Relaxed structures from a DFT study of Nb3B4 (Immm)

They can include metastable forms and reference structures, such as a clean host or a free molecule. Learned potentials proposed many of the starting structures, and made any amorphous part.

A crystal (4 B and 3 Nb atoms), relaxed in rev-vdW-DF2:
7
Lattice="-3.1413 0 0 0 3.3048 0 1.5706 -1.6524 -7.0446" pbc="T T T"
B 0 0 -6.14
B -1.571 0 -5.181
Nb 0 1.652 -4.435
Nb -1.571 0 -2.61
B 0 1.652 -1.864
B -1.571 1.652 -0.904
Nb 0 0 0
